Relaxed surfaces of Ti4Cu2O (Fd-3m)

Miller indices refer to the conventional cell with roughly a = 11.4 Å. A slab's termination, or an adsorbate's site, needn't be the most stable one. Unless it was free, the lattice is the bulk crystal's, which may come from another functional.

A (111) slab (16 Cu, 8 O and 32 Ti atoms, net moment 13.2 μB), relaxed in RPBE with the first 28 atoms held:
56
Lattice="8.1748 0 0 -4.0874 7.0796 0 0 0 26.4841" pbc="T T F"
Ti 6.131 1.18 6.27
Ti 0.571 2.69 6.301
Ti 3.516 2.69 6.301
Ti 2.044 5.24 6.301
O 2.044 1.17 6.418
O -0.009 4.725 6.418
O 4.096 4.725 6.418
Ti -2.044 4.213 6.849
Ti -3.505 6.743 6.849
Ti -0.583 6.743 6.849
Cu -0.733 1.937 8.373
Cu 4.82 1.937 8.373
Cu 2.044 6.746 8.373
Ti 2.044 1.815 8.548
Ti 0.55 4.402 8.548
Ti 3.537 4.402 8.548
Cu -2.044 5.9 8.949
Ti 0 0 9.815
Ti 4.087 0 9.815
Ti -2.044 3.54 9.815
O 2.044 3.54 9.815
Cu 6.131 1.18 10.66
Ti 0.559 2.682 11.106
Ti 3.529 2.682 11.106
Ti 2.044 5.254 11.106
Cu 2.044 0.403 11.209
Cu -0.673 5.108 11.209
Cu 4.76 5.108 11.209
Ti 4.655 0.328 12.773
Ti 7.607 0.328 12.773
Ti 6.131 2.884 12.773
Ti -2.044 5.9 13.136
O 0.001 2.36 13.155
O 4.087 2.36 13.155
O 2.044 5.899 13.155
Ti 2.044 1.821 13.545
Ti 0.555 4.399 13.545
Ti 3.532 4.399 13.545
Cu -2.044 4.297 15.05
Cu -3.431 6.701 15.05
Cu -0.656 6.701 15.05
Ti -0.546 2.045 15.228
Ti 4.633 2.045 15.228
Ti 2.044 6.53 15.228
Cu 2.044 3.54 15.633
Ti 2.044 1.11 16.51
O 6.131 1.18 16.502
Ti -0.061 4.755 16.51
Ti 4.148 4.755 16.51
Ti 4.6 0.296 17.675
Ti 7.662 0.296 17.675
Ti 6.131 2.948 17.675
Cu -2.044 5.9 17.854
Cu 0.734 2.783 17.953
Cu 3.354 2.783 17.953
Cu 2.044 5.052 17.953

A (111) slab with H added as an adsorbate (16 Cu, 1 H, 8 O and 32 Ti atoms, net moment 14.1 μB), relaxed in RPBE with the first 28 atoms held:
57
Lattice="8.1748 0 0 -4.0874 7.0796 0 0 0 26.4841" pbc="T T F"
Ti 6.131 1.18 6.27
Ti 0.571 2.69 6.301
Ti 3.516 2.69 6.301
Ti 2.044 5.24 6.301
O 2.044 1.17 6.418
O -0.009 4.725 6.418
O 4.096 4.725 6.418
Ti -2.044 4.213 6.849
Ti -3.505 6.743 6.849
Ti -0.583 6.743 6.849
Cu -0.733 1.937 8.373
Cu 4.82 1.937 8.373
Cu 2.044 6.746 8.373
Ti 2.044 1.815 8.548
Ti 0.55 4.402 8.548
Ti 3.537 4.402 8.548
Cu -2.044 5.9 8.949
Ti 0 0 9.815
Ti 4.087 0 9.815
Ti -2.044 3.54 9.815
O 2.044 3.54 9.815
Cu 6.131 1.18 10.66
Ti 0.559 2.682 11.106
Ti 3.529 2.682 11.106
Ti 2.044 5.254 11.106
Cu 2.044 0.403 11.209
Cu -0.673 5.108 11.209
Cu 4.76 5.108 11.209
Ti 4.65 0.325 12.779
Ti 7.612 0.325 12.779
Ti 6.131 2.89 12.779
O 0 2.36 13.149
O 4.087 2.36 13.149
Ti -2.044 5.9 13.149
O 2.044 5.899 13.149
Ti 2.044 1.81 13.534
Ti 0.546 4.405 13.534
Ti 3.542 4.405 13.534
Cu -2.044 4.31 15.105
Cu -3.42 6.695 15.105
Cu -0.667 6.695 15.105
Ti -0.538 2.05 15.211
Ti 4.625 2.05 15.211
Ti 2.044 6.52 15.211
Cu 2.044 3.54 15.562
O 6.131 1.18 16.408
Ti 2.044 1.205 16.5
Ti 0.022 4.707 16.5
Ti 4.066 4.707 16.5
Cu -2.044 5.9 17.412
Ti 4.658 0.33 17.687
Ti 7.604 0.33 17.687
Ti 6.131 2.88 17.687
Cu 0.747 2.791 18.018
Cu 3.34 2.791 18.018
Cu 2.044 5.037 18.018
H 6.131 1.18 18.817

A (111) slab with H added as an adsorbate (16 Cu, 1 H, 8 O and 32 Ti atoms, net moment 14.3 μB), relaxed in RPBE with the first 28 atoms held:
57
Lattice="8.1748 0 0 -4.0874 7.0796 0 0 0 26.4841" pbc="T T F"
Cu 0.734 2.784 6.032
Cu 3.354 2.784 6.032
Cu 2.044 5.052 6.032
Cu -2.044 5.9 6.14
Ti 4.601 0.296 6.311
Ti 7.662 0.296 6.311
Ti 6.131 2.947 6.311
Ti 2.044 1.113 7.475
O 6.131 1.18 7.484
Ti -0.058 4.753 7.475
Ti 4.145 4.753 7.475
Cu 2.044 3.54 8.358
Ti -0.545 2.045 8.758
Ti 4.632 2.045 8.758
Ti 2.044 6.529 8.758
Cu -2.044 4.295 8.927
Cu -3.433 6.702 8.927
Cu -0.654 6.702 8.927
Ti 2.044 1.825 10.453
Ti 0.559 4.397 10.453
Ti 3.529 4.397 10.453
O 0 2.36 10.831
O 4.087 2.36 10.831
Ti -2.044 5.9 10.831
O 2.044 5.9 10.831
Ti 4.646 0.323 11.209
Ti 7.616 0.323 11.209
Ti 6.131 2.895 11.209
Cu 2.044 0.4 12.786
Cu -0.676 5.11 12.786
Cu 4.763 5.11 12.786
Ti 0.561 2.684 12.871
Ti 3.526 2.684 12.871
Ti 2.044 5.252 12.871
Cu 6.131 1.18 13.32
Ti 4.094 0.004 14.192
Ti 8.168 0.004 14.192
O 2.044 3.54 14.154
Ti 6.131 3.532 14.192
Cu -2.044 5.9 15.041
Ti 2.044 1.825 15.424
Ti 0.558 4.397 15.424
Ti 3.529 4.397 15.424
Cu -0.742 1.932 15.639
Cu 4.829 1.932 15.639
Cu 2.044 6.756 15.639
Ti -2.044 4.229 17.156
Ti -3.491 6.735 17.156
Ti -0.597 6.735 17.156
O 2.044 1.243 17.524
O 0.054 4.688 17.524
O 4.033 4.688 17.524
Ti 0.565 2.686 17.689
Ti 3.522 2.686 17.689
Ti 2.044 5.247 17.689
Ti 6.131 1.18 17.759
H -2.044 5.9 18.175

A (111) slab with Cl added as an adsorbate (1 Cl, 16 Cu, 8 O and 32 Ti atoms, net moment 14.2 μB), relaxed in RPBE with the first 28 atoms held:
57
Lattice="8.1748 0 0 -4.0874 7.0796 0 0 0 26.4841" pbc="T T F"
Cu 0.734 2.784 6.032
Cu 3.354 2.784 6.032
Cu 2.044 5.052 6.032
Cu -2.044 5.9 6.14
Ti 4.601 0.296 6.311
Ti 7.662 0.296 6.311
Ti 6.131 2.947 6.311
Ti 2.044 1.113 7.475
O 6.131 1.18 7.484
Ti -0.058 4.753 7.475
Ti 4.145 4.753 7.475
Cu 2.044 3.54 8.358
Ti -0.545 2.045 8.758
Ti 4.632 2.045 8.758
Ti 2.044 6.529 8.758
Cu -2.044 4.295 8.927
Cu -3.433 6.702 8.927
Cu -0.654 6.702 8.927
Ti 2.044 1.825 10.453
Ti 0.559 4.397 10.453
Ti 3.529 4.397 10.453
O 0 2.36 10.831
O 4.087 2.36 10.831
Ti -2.044 5.9 10.831
O 2.044 5.9 10.831
Ti 4.646 0.323 11.209
Ti 7.616 0.323 11.209
Ti 6.131 2.895 11.209
Cu 2.044 0.403 12.78
Cu -0.673 5.109 12.78
Cu 4.761 5.109 12.78
Ti 0.564 2.686 12.872
Ti 3.523 2.686 12.872
Ti 2.044 5.248 12.872
Cu 6.131 1.18 13.318
Ti 4.1 0.008 14.175
Ti 8.163 0.007 14.175
O 2.044 3.54 14.171
Ti 6.131 3.526 14.175
Cu -2.044 5.9 15.011
Ti 2.044 1.822 15.442
Ti 0.555 4.4 15.443
Ti 3.532 4.4 15.443
Cu -0.724 1.942 15.627
Cu 4.812 1.942 15.627
Cu 2.044 6.737 15.626
Ti -2.044 4.202 17.108
Ti -3.514 6.75 17.108
Ti -0.572 6.75 17.108
O 2.044 1.147 17.522
O -0.03 4.739 17.524
O 4.116 4.738 17.523
Ti 6.131 1.18 17.715
Ti 0.569 2.69 17.744
Ti 3.52 2.689 17.745
Ti 2.044 5.247 17.746
Cl 2.042 3.539 19.72

A (111) slab with Cl added as an adsorbate (1 Cl, 16 Cu, 8 O and 32 Ti atoms, net moment 11.1 μB), relaxed in RPBE with the first 28 atoms held:
57
Lattice="8.1748 0 0 -4.0874 7.0796 0 0 0 26.4841" pbc="T T F"
Cu 0.734 2.784 6.032
Cu 3.354 2.784 6.032
Cu 2.044 5.052 6.032
Cu -2.044 5.9 6.14
Ti 4.601 0.296 6.311
Ti 7.662 0.296 6.311
Ti 6.131 2.947 6.311
Ti 2.044 1.113 7.475
O 6.131 1.18 7.484
Ti -0.058 4.753 7.475
Ti 4.145 4.753 7.475
Cu 2.044 3.54 8.358
Ti -0.545 2.045 8.758
Ti 4.632 2.045 8.758
Ti 2.044 6.529 8.758
Cu -2.044 4.295 8.927
Cu -3.433 6.702 8.927
Cu -0.654 6.702 8.927
Ti 2.044 1.825 10.453
Ti 0.559 4.397 10.453
Ti 3.529 4.397 10.453
O 0 2.36 10.831
O 4.087 2.36 10.831
Ti -2.044 5.9 10.831
O 2.044 5.9 10.831
Ti 4.646 0.323 11.209
Ti 7.616 0.323 11.209
Ti 6.131 2.895 11.209
Cu 2.044 0.402 12.778
Cu -0.676 5.108 12.781
Cu 4.764 5.108 12.781
Ti 0.561 2.685 12.874
Ti 3.526 2.685 12.874
Ti 2.044 5.251 12.873
Cu 6.131 1.189 13.313
Ti 4.099 0.008 14.172
Ti 8.164 0.008 14.172
O 2.044 3.541 14.164
Ti 6.131 3.536 14.195
Cu -2.044 5.917 15.024
Ti 2.044 1.815 15.422
Ti 0.554 4.403 15.437
Ti 3.533 4.403 15.437
Cu -0.743 1.927 15.643
Cu 4.831 1.927 15.643
Cu 2.044 6.744 15.613
Ti -2.044 4.246 17.121
Ti -3.512 6.76 17.134
Ti -0.576 6.76 17.134
O 2.044 1.16 17.559
O 0.009 4.73 17.555
O 4.079 4.73 17.555
Ti 0.604 2.707 17.662
Ti 3.483 2.707 17.662
Ti 2.044 5.251 17.68
Ti 6.131 1.112 17.755
Cl 6.131 2.869 19.422

A (111) slab with CO added as an adsorbate (1 C, 16 Cu, 9 O and 32 Ti atoms, net moment 10.4 μB), relaxed in RPBE with the first 28 atoms held:
58
Lattice="8.1748 0 0 -4.0874 7.0796 0 0 0 26.4841" pbc="T T F"
Cu 0.734 2.784 6.032
Cu 3.354 2.784 6.032
Cu 2.044 5.052 6.032
Cu -2.044 5.9 6.14
Ti 4.601 0.296 6.311
Ti 7.662 0.296 6.311
Ti 6.131 2.947 6.311
Ti 2.044 1.113 7.475
O 6.131 1.18 7.484
Ti -0.058 4.753 7.475
Ti 4.145 4.753 7.475
Cu 2.044 3.54 8.358
Ti -0.545 2.045 8.758
Ti 4.632 2.045 8.758
Ti 2.044 6.529 8.758
Cu -2.044 4.295 8.927
Cu -3.433 6.702 8.927
Cu -0.654 6.702 8.927
Ti 2.044 1.825 10.453
Ti 0.559 4.397 10.453
Ti 3.529 4.397 10.453
O 0 2.36 10.831
O 4.087 2.36 10.831
Ti -2.044 5.9 10.831
O 2.044 5.9 10.831
Ti 4.646 0.323 11.209
Ti 7.616 0.323 11.209
Ti 6.131 2.895 11.209
Cu 2.046 0.403 12.777
Cu -0.679 5.11 12.788
Cu 4.762 5.109 12.783
Ti 0.565 2.688 12.871
Ti 3.515 2.687 12.864
Ti 2.041 5.249 12.869
Cu 6.133 1.174 13.316
Ti 0.016 0.012 14.184
Ti 4.078 0.011 14.185
O 2.04 3.548 14.165
Ti 6.123 3.524 14.183
Cu -2.036 5.877 15.044
Ti 3.547 4.398 15.416
Ti 2.058 1.862 15.488
Ti 0.542 4.384 15.451
Cu -0.712 1.943 15.622
Cu 4.807 1.935 15.639
Cu 2.041 6.72 15.555
Ti -3.501 6.745 17.105
Ti -0.592 6.749 17.109
Ti -2.06 4.161 17.235
O 0.004 4.786 17.537
O 4.024 4.799 17.452
O 2.058 1.21 17.577
Ti 6.174 1.049 17.69
Ti 2.017 5.198 17.665
Ti 0.538 2.658 17.785
Ti 3.671 2.733 17.861
C 5.451 2.71 18.728
O -1.341 2.721 18.822

A (111) slab with CO2H added as an adsorbate (1 C, 16 Cu, 1 H, 10 O and 32 Ti atoms, net moment 11.2 μB), relaxed in RPBE with the first 28 atoms held:
60
Lattice="8.1748 0 0 -4.0874 7.0796 0 0 0 26.4841" pbc="T T F"
Cu 0.734 2.784 6.032
Cu 3.354 2.784 6.032
Cu 2.044 5.052 6.032
Cu -2.044 5.9 6.14
Ti 4.601 0.296 6.311
Ti 7.662 0.296 6.311
Ti 6.131 2.947 6.311
Ti 2.044 1.113 7.475
O 6.131 1.18 7.484
Ti -0.058 4.753 7.475
Ti 4.145 4.753 7.475
Cu 2.044 3.54 8.358
Ti -0.545 2.045 8.758
Ti 4.632 2.045 8.758
Ti 2.044 6.529 8.758
Cu -2.044 4.295 8.927
Cu -3.433 6.702 8.927
Cu -0.654 6.702 8.927
Ti 2.044 1.825 10.453
Ti 0.559 4.397 10.453
Ti 3.529 4.397 10.453
O 0 2.36 10.831
O 4.087 2.36 10.831
Ti -2.044 5.9 10.831
O 2.044 5.9 10.831
Ti 4.646 0.323 11.209
Ti 7.616 0.323 11.209
Ti 6.131 2.895 11.209
Cu 2.037 0.403 12.783
Cu -0.668 5.113 12.779
Cu 4.757 5.115 12.78
Ti 0.567 2.68 12.872
Ti 3.521 2.683 12.871
Ti 2.046 5.247 12.869
Cu 6.133 1.171 13.316
Ti 4.091 0.015 14.183
Ti 8.164 0.005 14.197
O 2.047 3.533 14.163
Ti 6.133 3.519 14.153
Cu -2.053 5.909 14.991
Ti 0.55 4.374 15.424
Ti 3.541 4.378 15.436
Ti 2.042 1.847 15.5
Cu -0.724 1.941 15.645
Cu 4.808 1.949 15.645
Cu 2.037 6.712 15.611
Ti -2.016 4.228 17.101
Ti -3.543 6.732 17.138
Ti -0.609 6.721 17.081
O 0.024 4.735 17.489
O 4.085 4.689 17.537
O 2.005 1.176 17.604
Ti 2.047 5.1 17.646
Ti 6.066 1.1 17.736
Ti 3.532 2.602 17.85
Ti 0.444 2.638 17.879
C 6.367 3.096 18.835
O 5.281 2.294 19.166
O -0.677 2.932 19.803
H -0.547 3.791 20.243

A (111) slab with CO2H added as an adsorbate (1 C, 16 Cu, 1 H, 10 O and 32 Ti atoms, net moment 10.3 μB), relaxed in RPBE with the first 28 atoms held:
60
Lattice="8.1748 0 0 -4.0874 7.0796 0 0 0 26.4841" pbc="T T F"
Cu 0.734 2.784 6.032
Cu 3.354 2.784 6.032
Cu 2.044 5.052 6.032
Cu -2.044 5.9 6.14
Ti 4.601 0.296 6.311
Ti 7.662 0.296 6.311
Ti 6.131 2.947 6.311
Ti 2.044 1.113 7.475
O 6.131 1.18 7.484
Ti -0.058 4.753 7.475
Ti 4.145 4.753 7.475
Cu 2.044 3.54 8.358
Ti -0.545 2.045 8.758
Ti 4.632 2.045 8.758
Ti 2.044 6.529 8.758
Cu -2.044 4.295 8.927
Cu -3.433 6.702 8.927
Cu -0.654 6.702 8.927
Ti 2.044 1.825 10.453
Ti 0.559 4.397 10.453
Ti 3.529 4.397 10.453
O 0 2.36 10.831
O 4.087 2.36 10.831
Ti -2.044 5.9 10.831
O 2.044 5.9 10.831
Ti 4.646 0.323 11.209
Ti 7.616 0.323 11.209
Ti 6.131 2.895 11.209
Cu 2.041 0.401 12.781
Cu -0.673 5.105 12.775
Cu 4.765 5.114 12.787
Ti 0.569 2.687 12.867
Ti 3.528 2.686 12.872
Ti 2.046 5.248 12.871
Cu 6.128 1.181 13.314
Ti 8.165 0.011 14.184
Ti -2.029 3.542 14.184
O 2.055 3.536 14.169
Ti 0.002 7.065 14.174
Cu -2.063 5.909 15.055
Ti 2.032 1.813 15.433
Ti 3.538 4.419 15.445
Ti 0.579 4.372 15.468
Cu -0.738 1.935 15.634
Cu 4.808 1.944 15.558
Cu 2.035 6.733 15.611
Ti -2.035 4.207 17.116
Ti -0.567 6.739 17.103
Ti -3.53 6.777 17.279
O 2.157 1.182 17.487
O 4.144 4.66 17.526
O 0.029 4.691 17.563
Ti 6.034 1.228 17.706
Ti 3.528 2.698 17.658
Ti 2.042 5.264 17.728
Ti 0.541 2.577 17.768
O 3.05 6.812 18.744
C -0.373 0.99 18.916
O 0.181 1.153 20.211
H -0.507 1.526 20.795

A (111) slab with CO2H added as an adsorbate (1 C, 16 Cu, 1 H, 10 O and 32 Ti atoms, net moment 13.6 μB), relaxed in RPBE with the first 28 atoms held:
60
Lattice="8.1748 0 0 -4.0874 7.0796 0 0 0 26.4841" pbc="T T F"
Cu 0.734 2.784 6.032
Cu 3.354 2.784 6.032
Cu 2.044 5.052 6.032
Cu -2.044 5.9 6.14
Ti 4.601 0.296 6.311
Ti 7.662 0.296 6.311
Ti 6.131 2.947 6.311
Ti 2.044 1.113 7.475
O 6.131 1.18 7.484
Ti -0.058 4.753 7.475
Ti 4.145 4.753 7.475
Cu 2.044 3.54 8.358
Ti -0.545 2.045 8.758
Ti 4.632 2.045 8.758
Ti 2.044 6.529 8.758
Cu -2.044 4.295 8.927
Cu -3.433 6.702 8.927
Cu -0.654 6.702 8.927
Ti 2.044 1.825 10.453
Ti 0.559 4.397 10.453
Ti 3.529 4.397 10.453
O 0 2.36 10.831
O 4.087 2.36 10.831
Ti -2.044 5.9 10.831
O 2.044 5.9 10.831
Ti 4.646 0.323 11.209
Ti 7.616 0.323 11.209
Ti 6.131 2.895 11.209
Cu 2.042 0.403 12.783
Cu -0.672 5.109 12.781
Cu 4.76 5.11 12.784
Ti 0.565 2.686 12.869
Ti 3.524 2.685 12.871
Ti 2.044 5.248 12.87
Cu 6.128 1.181 13.317
Ti 4.098 0.004 14.19
Ti 8.16 0.012 14.188
O 2.044 3.538 14.168
Ti 6.135 3.525 14.184
Cu -2.049 5.903 15.005
Ti 2.044 1.817 15.437
Ti 0.551 4.399 15.439
Ti 3.527 4.398 15.439
Cu 4.805 1.946 15.632
Cu 2.043 6.729 15.631
Cu -0.711 1.949 15.653
Ti -2.043 4.202 17.084
Ti -3.516 6.747 17.107
Ti -0.568 6.751 17.1
O 2.044 1.151 17.535
O -0.039 4.742 17.492
O 4.121 4.732 17.518
Ti 6.124 1.165 17.703
Ti 3.512 2.688 17.785
Ti 2.045 5.201 17.816
Ti 0.59 2.689 17.875
C 1.962 3.763 19.386
O 0.89 3.084 19.783
O 3.212 3.114 19.889
H 2.93 2.377 20.471

A (111) slab with CO2H added as an adsorbate (1 C, 16 Cu, 1 H, 10 O and 32 Ti atoms, net moment 9.9 μB), relaxed in RPBE with the first 28 atoms held:
60
Lattice="8.1748 0 0 -4.0874 7.0796 0 0 0 26.4841" pbc="T T F"
Cu 0.734 2.784 6.032
Cu 3.354 2.784 6.032
Cu 2.044 5.052 6.032
Cu -2.044 5.9 6.14
Ti 4.601 0.296 6.311
Ti 7.662 0.296 6.311
Ti 6.131 2.947 6.311
Ti 2.044 1.113 7.475
O 6.131 1.18 7.484
Ti -0.058 4.753 7.475
Ti 4.145 4.753 7.475
Cu 2.044 3.54 8.358
Ti -0.545 2.045 8.758
Ti 4.632 2.045 8.758
Ti 2.044 6.529 8.758
Cu -2.044 4.295 8.927
Cu -3.433 6.702 8.927
Cu -0.654 6.702 8.927
Ti 2.044 1.825 10.453
Ti 0.559 4.397 10.453
Ti 3.529 4.397 10.453
O 0 2.36 10.831
O 4.087 2.36 10.831
Ti -2.044 5.9 10.831
O 2.044 5.9 10.831
Ti 4.646 0.323 11.209
Ti 7.616 0.323 11.209
Ti 6.131 2.895 11.209
Cu 2.046 0.401 12.784
Cu -0.677 5.114 12.79
Cu 4.762 5.106 12.775
Ti 0.559 2.687 12.866
Ti 3.52 2.691 12.864
Ti 2.043 5.249 12.871
Cu 6.135 1.184 13.314
Ti 4.103 0.019 14.189
O 2.037 3.539 14.164
Ti 6.11 3.539 14.192
Ti 4.078 7.062 14.178
Cu -2.022 5.915 15.037
Ti 2.055 1.815 15.407
Ti 0.559 4.42 15.436
Ti 3.517 4.354 15.487
Cu -0.73 1.939 15.562
Cu 2.052 6.721 15.633
Cu 4.822 1.933 15.689
Ti -2.038 4.247 17.073
Ti -3.525 6.749 17.11
Ti -0.527 6.782 17.255
O 1.933 1.193 17.437
O -0.046 4.67 17.525
Ti 0.578 2.722 17.626
O 4.084 4.703 17.561
Ti 6.29 1.206 17.732
Ti 2.087 5.243 17.765
Ti 3.525 2.491 17.863
O 1.08 6.808 18.773
C 4.273 0.778 19.189
O 4.974 2.006 19.22
H 3.816 0.53 20.163

A (100) slab (16 Cu, 8 O and 32 Ti atoms, net moment 25.2 μB), relaxed in r2SCAN with the first 21 atoms held:
56
Lattice="8.0541 0 0 0 8.0541 0 0 0 25.6217" pbc="T T F"
Cu 0.663 4.027 10.666
Cu 3.364 4.027 10.666
Ti 6.041 4.027 10.861
Ti 4.564 1.476 11.621
Ti 7.517 1.476 11.621
Ti 4.564 6.578 11.621
Ti 7.517 6.578 11.621
Ti 2.014 0 12.381
Cu 2.014 2.676 12.577
Cu 2.014 5.378 12.577
O 0 0 13.045
O 4.027 0 13.045
Ti 0 4.027 13.045
Ti 4.027 4.027 13.045
Cu 6.041 2.676 13.514
Cu 6.041 5.378 13.514
Ti 6.041 0 13.709
Ti 0.537 1.476 14.469
Ti 3.49 1.476 14.469
Ti 0.537 6.578 14.469
Ti 3.49 6.578 14.469
Ti 4.398 0 7.36
Ti 7.684 0 7.36
O 0.074 4.027 7.693
O 3.953 4.027 7.693
Cu 2.014 1.212 7.856
Cu 2.014 6.842 7.856
Ti 2.014 4.027 8.044
Ti 4.57 2.549 8.745
Ti 7.511 2.549 8.745
Ti 4.57 5.505 8.745
Ti 7.511 5.505 8.745
Ti 6.041 0 9.551
Cu 0.593 0 9.683
Cu 3.434 0 9.683
Ti 2.014 1.992 10.169
O 6.041 2.004 10.202
Ti 2.014 6.062 10.169
O 6.041 6.05 10.202
Ti 2.014 4.027 15.198
Cu 4.696 4.027 15.427
Cu 7.385 4.027 15.427
O 2.014 2.028 15.875
Ti 6.041 1.967 15.917
O 2.014 6.026 15.875
Ti 6.041 6.088 15.917
Ti 2.014 0 16.45
Cu 4.587 0 16.552
Cu 7.495 0 16.552
Ti 0.502 2.529 17.219
Ti 3.525 2.529 17.219
Ti 0.502 5.525 17.219
Ti 3.525 5.525 17.219
Ti 6.041 4.027 17.971
Cu 6.041 1.286 18.194
Cu 6.041 6.768 18.194

A (100) slab (16 Cu, 8 O and 32 Ti atoms, net moment 22.5 μB), relaxed in r2SCAN:
56
Lattice="8.0541 0 0 0 8.0541 0 0 0 26.0902" pbc="T T F"
Ti 4.609 0 7.469
O 0.024 4.027 7.659
Cu 2.259 1.264 7.836
Cu 2.259 6.79 7.836
Ti 1.895 4.027 8.093
Ti 7.41 2.582 8.759
Ti 7.41 5.472 8.759
Ti 4.516 2.477 8.869
Ti 4.516 5.577 8.869
Cu 0.526 0 9.296
Cu 3.43 0 9.737
Ti 6.041 0 9.655
Ti 1.908 1.957 10.127
Ti 1.908 6.097 10.127
O 6.013 2.025 10.245
O 6.013 6.03 10.245
Cu 3.274 4.027 10.644
Cu 0.621 4.027 10.68
Ti 6.006 4.027 10.892
Ti 7.511 1.473 11.596
Ti 7.511 6.581 11.596
Ti 4.54 1.483 11.655
Ti 4.54 6.572 11.655
Ti 2.009 0 12.399
Cu 1.987 2.657 12.539
Cu 1.987 5.397 12.539
O 8.043 0 13.015
Ti 3.994 4.027 13.03
O 4.016 0 13.076
Ti 8.021 4.027 13.06
Cu 6.014 2.657 13.551
Cu 6.014 5.397 13.551
Ti 6.036 0 13.692
Ti 0.513 1.483 14.435
Ti 0.513 6.572 14.435
Ti 3.484 1.473 14.494
Ti 3.484 6.581 14.494
Ti 1.979 4.027 15.198
Cu 4.648 4.027 15.41
Cu 7.301 4.027 15.447
O 1.986 2.025 15.845
O 1.986 6.03 15.845
Ti 5.935 1.957 15.963
Ti 5.935 6.097 15.963
Ti 2.014 0 16.435
Cu 7.457 0 16.353
Cu 4.553 0 16.794
Ti 0.489 2.477 17.222
Ti 0.489 5.577 17.222
Ti 3.383 2.582 17.331
Ti 3.383 5.472 17.331
Ti 5.922 4.027 17.997
Cu 6.286 1.264 18.254
Cu 6.286 6.79 18.254
O 4.051 4.027 18.431
Ti 0.582 0 18.622
